Relaxed crystal structures

Y3AlB (Pm-3m), relaxed in r2SCAN:
{"group": "Pm-3m", "cell": {"a": 5.016}, "sites": [["Y", "3c", 0, 0.5, 0.5], ["Al", "1a", 0, 0, 0], ["B", "1b", 0.5, 0.5, 0.5]]}

Y3AlO (Pm-3m), relaxed in r2SCAN:
{"group": "Pm-3m", "cell": {"a": 4.719}, "sites": [["Y", "3c", 0, 0.5, 0.5], ["Al", "1a", 0, 0, 0], ["O", "1b", 0.5, 0.5, 0.5]]}

Y3MgC (Pm-3m), relaxed in r2SCAN:
{"group": "Pm-3m", "cell": {"a": 4.99}, "sites": [["Y", "3c", 0, 0.5, 0.5], ["Mg", "1a", 0, 0, 0], ["C", "1b", 0.5, 0.5, 0.5]]}

Y3SiC (Pm-3m), relaxed in r2SCAN:
{"group": "Pm-3m", "cell": {"a": 4.797}, "sites": [["Y", "3c", 0, 0.5, 0.5], ["Si", "1a", 0, 0, 0], ["C", "1b", 0.5, 0.5, 0.5]]}

Y3AlH (Pm-3m), relaxed in r2SCAN:
{"group": "Pm-3m", "cell": {"a": 4.794}, "sites": [["Y", "3c", 0, 0.5, 0.5], ["Al", "1a", 0, 0, 0], ["H", "1b", 0.5, 0.5, 0.5]]}

LiY3C (Pm-3m), relaxed in r2SCAN:
{"group": "Pm-3m", "cell": {"a": 4.986}, "sites": [["Y", "3c", 0, 0.5, 0.5], ["Li", "1a", 0, 0, 0], ["C", "1b", 0.5, 0.5, 0.5]]}

Y3SnB (Pm-3m), no spin, relaxed in r2SCAN:
{"group": "Pm-3m", "cell": {"a": 5.02}, "sites": [["Y", "3c", 0, 0.5, 0.5], ["Sn", "1a", 0, 0, 0], ["B", "1b", 0.5, 0.5, 0.5]]}

Y3SnB (Pm-3m), relaxed in PBEsol:
{"group": "Pm-3m", "cell": {"a": 4.957}, "sites": [["Y", "3c", 0, 0.5, 0.5], ["Sn", "1a", 0, 0, 0], ["B", "1b", 0.5, 0.5, 0.5]]}
